Relaxed crystal structures

Ca2As3 (P2/c), relaxed in r2SCAN:
{"group": "P2/c", "cell": {"a": 11.997, "b": 5.825, "c": 18.099, "beta": 130.49}, "sites": [["Ca", "2e", 0, 0.0362, 0.25], ["Ca", "2f", 0.5, 0.0951, 0.25], ["Ca", "4g", 0.1349, 0.2615, 0.5105], ["Ca", "4g", 0.2393, 0.4536, 0.2488], ["Ca", "4g", 0.3748, 0.2448, 0.0005], ["As", "4g", 0.0755, 0.4566, 0.8412], ["As", "4g", 0.1614, 0.0484, 0.6738], ["As", "4g", 0.188, 0.2226, 0.0796], ["As", "4g", 0.2834, 0.27, 0.4213], ["As", "4g", 0.3961, 0.0991, 0.8447], ["As", "4g", 0.4543, 0.3951, 0.6661]]}

Na3AlAs2 (Ibam), relaxed in r2SCAN:
{"group": "Ibam", "cell": {"a": 6.903, "b": 13.597, "c": 6.158}, "sites": [["Na", "4a", 0, 0, 0.25], ["Na", "8j", 0.1899, 0.3114, 0], ["Al", "4b", 0.5, 0, 0.25], ["As", "8j", 0.2018, 0.6037, 0]]}
